Relaxed crystal structures

CsAlP2O7 (P21/c), relaxed in r2SCAN+rVV10:
{"group": "P2_1/c", "cell": {"a": 7.597, "b": 9.604, "c": 8.222, "beta": 105.04}, "sites": [["Cs", "4e", 0.204, 0.2159, 0.0317], ["Al", "4e", 0.2426, 0.6003, 0.2578], ["P", "4e", 0.1249, 0.5952, 0.8347], ["P", "4e", 0.4198, 0.622, 0.6793], ["O", "4e", 0.0325, 0.4931, 0.2636], ["O", "4e", 0.0973, 0.7437, 0.7691], ["O", "4e", 0.1606, 0.584, 0.0221], ["O", "4e", 0.3214, 0.5991, 0.4974], ["O", "4e", 0.3051, 0.5371, 0.7883], ["O", "4e", 0.3913, 0.0586, 0.7671], ["O", "4e", 0.4279, 0.7264, 0.2344]]}

NaAlP2O7 (P21/c), relaxed in r2SCAN+rVV10:
{"group": "P2_1/c", "cell": {"a": 6.997, "b": 9.672, "c": 7.907, "beta": 109.15}, "sites": [["Na", "4e", 0.1439, 0.1864, 0.0672], ["Al", "4e", 0.2323, 0.6024, 0.263], ["P", "4e", 0.1396, 0.5916, 0.8295], ["P", "4e", 0.4586, 0.6428, 0.6978], ["O", "4e", -0.0086, 0.5225, 0.2808], ["O", "4e", 0.0779, 0.7302, 0.7357], ["O", "4e", 0.1423, 0.5968, 0.0184], ["O", "4e", 0.3188, 0.6159, 0.5102], ["O", "4e", 0.3635, 0.5596, 0.8285], ["O", "4e", 0.3328, 0.0811, 0.7655], ["O", "4e", 0.471, 0.7064, 0.258]]}

NaBP2O7 (P2/c), relaxed in r2SCAN+rVV10:
{"group": "P2/c", "cell": {"a": 6.92, "b": 6.7, "c": 6.69, "beta": 106.96}, "sites": [["Na", "2f", 0.5, 0.5036, 0.25], ["B", "2e", 0, 0.1322, 0.25], ["P", "4g", 0.1682, 0.7824, 0.4405], ["O", "2e", 0, 0.6841, 0.25], ["O", "4g", 0.1555, 0.0087, 0.3958], ["O", "4g", 0.0995, 0.7381, 0.636], ["O", "4g", 0.3651, 0.6886, 0.4583]]}

NaBP2O7 (Aem2), relaxed in r2SCAN+rVV10:
{"group": "Aem2", "cell": {"a": 7.466, "b": 11.036, "c": 7.653}, "sites": [["Na", "4b", 0.5, 0, 0.408], ["B", "4a", 0, 0, -0.0373], ["P", "8d", 0.1932, 0.1193, 0.2056], ["O", "4c", 0.1549, 0.25, 0.2869], ["O", "8d", 0.0426, 0.1061, 0.069], ["O", "8d", 0.1585, 0.0304, 0.3589], ["O", "8d", 0.3791, 0.1051, 0.1444]]}

NaBP2O7 (Pcca), relaxed in r2SCAN+rVV10:
{"group": "Pcca", "cell": {"a": 10.993, "b": 7.182, "c": 7.651}, "sites": [["Na", "4e", 0.25, 0.5, 0.3809], ["B", "4d", 0.25, 0, 0.9252], ["P", "8f", 0.1256, 0.1941, 0.1712], ["O", "4c", 0, 0.1282, 0.25], ["O", "8f", 0.1436, 0.0428, 0.031], ["O", "8f", 0.2209, 0.1649, 0.3198], ["O", "8f", 0.1294, 0.3902, 0.1149]]}

NaBP2O7 (Cmce), relaxed in r2SCAN+rVV10:
{"group": "Cmce", "cell": {"a": 11.044, "b": 7.624, "c": 14.706}, "sites": [["Na", "8d", 0.2766, 0, 0], ["B", "8e", 0.25, 0.5784, 0.25], ["P", "16g", 0.1302, 0.8214, 0.1522], ["O", "8f", 0, 0.9039, 0.1722], ["O", "16g", 0.1437, 0.6847, 0.229], ["O", "16g", 0.2204, 0.9737, 0.1693], ["O", "16g", 0.1433, 0.7579, 0.0581]]}

NaBP2O7 (Aem2), relaxed in r2SCAN+rVV10:
{"group": "Aem2", "cell": {"a": 7.257, "b": 32.948, "c": 7.653}, "sites": [["Na", "4b", 0.5, 0, 0.3809], ["Na", "8d", 0.5024, 0.1613, 0.1247], ["B", "4a", 0, 0, 0.9232], ["B", "8d", -0.0039, 0.1671, 0.575], ["P", "8d", 0.1904, 0.0416, 0.17], ["P", "8d", 0.1872, 0.1246, 0.3308], ["P", "8d", 0.7967, 0.206, 0.3302], ["O", "8d", 0.1197, 0.0832, 0.2488], ["O", "4c", 0.8313, 0.25, 0.2501], ["O", "8d", 0.0418, 0.0354, 0.029], ["O", "8d", 0.1633, 0.0096, 0.3178], ["O", "8d", 0.3849, 0.0409, 0.1144], ["O", "8d", 0.0359, 0.1313, 0.4688], ["O", "8d", 0.164, 0.1571, 0.184], ["O", "8d", 0.3804, 0.124, 0.3895], ["O", "8d", 0.9502, 0.2024, 0.4687], ["O", "8d", 0.8379, 0.1769, 0.1755], ["O", "8d", 0.6057, 0.1996, 0.3893]]}

NaBP2O7 (Pcca), relaxed in r2SCAN:
{"group": "Pcca", "cell": {"a": 11.059, "b": 7.315, "c": 7.684}, "sites": [["Na", "4e", 0.25, 0.5, 0.3848], ["B", "4d", 0.25, 0, 0.9294], ["P", "8f", 0.1266, 0.1923, 0.175], ["O", "4c", 0, 0.1301, 0.25], ["O", "8f", 0.1446, 0.0444, 0.0349], ["O", "8f", 0.2195, 0.1614, 0.3247], ["O", "8f", 0.1325, 0.385, 0.1198]]}

NaBP2O7 (P-1), relaxed in r2SCAN+rVV10:
{"group": "P-1", "cell": {"a": 6.986, "b": 6.76, "c": 6.485, "alpha": 102.45, "beta": 111.36, "gamma": 90.78}, "sites": [["Na", "2i", 0.588, 0.5603, 0.3041], ["B", "2i", 0.0383, 0.1327, 0.3078], ["P", "2i", 0.8459, 0.7661, 0.0137], ["P", "2i", 0.1856, 0.7871, 0.4263], ["O", "2i", 0.0599, 0.6917, 0.1607], ["O", "2i", 0.8678, 0.9977, 0.1225], ["O", "2i", 0.1948, 1.0198, 0.4471], ["O", "2i", 0.8533, 0.736, 0.7748], ["O", "2i", 0.0429, 0.7292, 0.5449], ["O", "2i", 0.6672, 0.6494, 0.0152], ["O", "2i", 0.3856, 0.7027, 0.4986]]}

NaBP2O7 (P21/c), relaxed in r2SCAN+rVV10:
{"group": "P2_1/c", "cell": {"a": 7.015, "b": 11.976, "c": 6.462, "beta": 104.76}, "sites": [["Na", "4e", 0.4706, 0.1853, 0.5763], ["B", "4e", 0.1275, 0.0204, 0.2984], ["P", "4e", 0.785, 0.9208, 0.0693], ["P", "4e", 0.7806, 0.1047, 0.3409], ["O", "4e", 0.6957, 0.0383, 0.1221], ["O", "4e", 0.0087, 0.9304, 0.1762], ["O", "4e", 0.006, 0.1051, 0.3703], ["O", "4e", 0.7521, 0.923, 0.8239], ["O", "4e", 0.7305, 0.0267, 0.5149], ["O", "4e", 0.6862, 0.8263, 0.1434], ["O", "4e", 0.6844, 0.2137, 0.3346]]}

KBP2O7 (P-1), relaxed in r2SCAN+rVV10:
{"group": "P-1", "cell": {"a": 7.282, "b": 7.098, "c": 6.584, "alpha": 105.97, "beta": 110.27, "gamma": 88.67}, "sites": [["K", "2i", 0.6413, 0.5426, 0.3178], ["B", "2i", 0.02, 0.1298, 0.305], ["P", "2i", 0.8587, 0.7707, 0.0014], ["P", "2i", 0.1863, 0.8043, 0.4122], ["O", "2i", 0.0601, 0.7023, 0.1518], ["O", "2i", 0.8682, 0.995, 0.1147], ["O", "2i", 0.1729, 0.0272, 0.4386], ["O", "2i", 0.8824, 0.7384, 0.7699], ["O", "2i", 0.0681, 0.7413, 0.5444], ["O", "2i", 0.6865, 0.6578, -0.0123], ["O", "2i", 0.384, 0.7361, 0.4703]]}
